Relaxed point defects in Nb5Ti5Ge6 (P-6)

Each is one defect in a periodic cell, named by the atoms that it adds and removes. Nearby atoms may have rearranged, and its site needn't be the most stable one. Unless it was free, the lattice is the bulk crystal's, which may come from another functional.

One interstitial He atom (Ge6HeNb5Ti5, net moment 2.6 μB), relaxed in r2SCAN with the lattice free:
17
Lattice="0 0 -5.2925 -3.8227 -6.6211 0 -3.8227 6.6211 0" pbc="T T T"
Nb -3.864 -2.223 -4.045
Ti -3.864 2.192 -4.043
Nb -2.928 -4.989 -2.713
Ge -4.682 0.018 -2.713
Nb -1.936 -0.029 -2.713
Ge -1.572 2.57 -2.713
Ge -5.337 3.987 -2.713
Nb -2.905 4.972 -2.713
Nb -3.864 -2.223 -1.38
Ti -3.864 2.192 -1.382
Ti -1.071 -1.754 -0.066
Ti -5.666 -0.038 -0.066
Ge -2.977 0.027 -0.066
He -0.041 -0.016 -0.068
Ti -1.032 1.745 -0.066
Ge -6.182 2.505 -0.066
Ge -2.433 4.042 -0.066
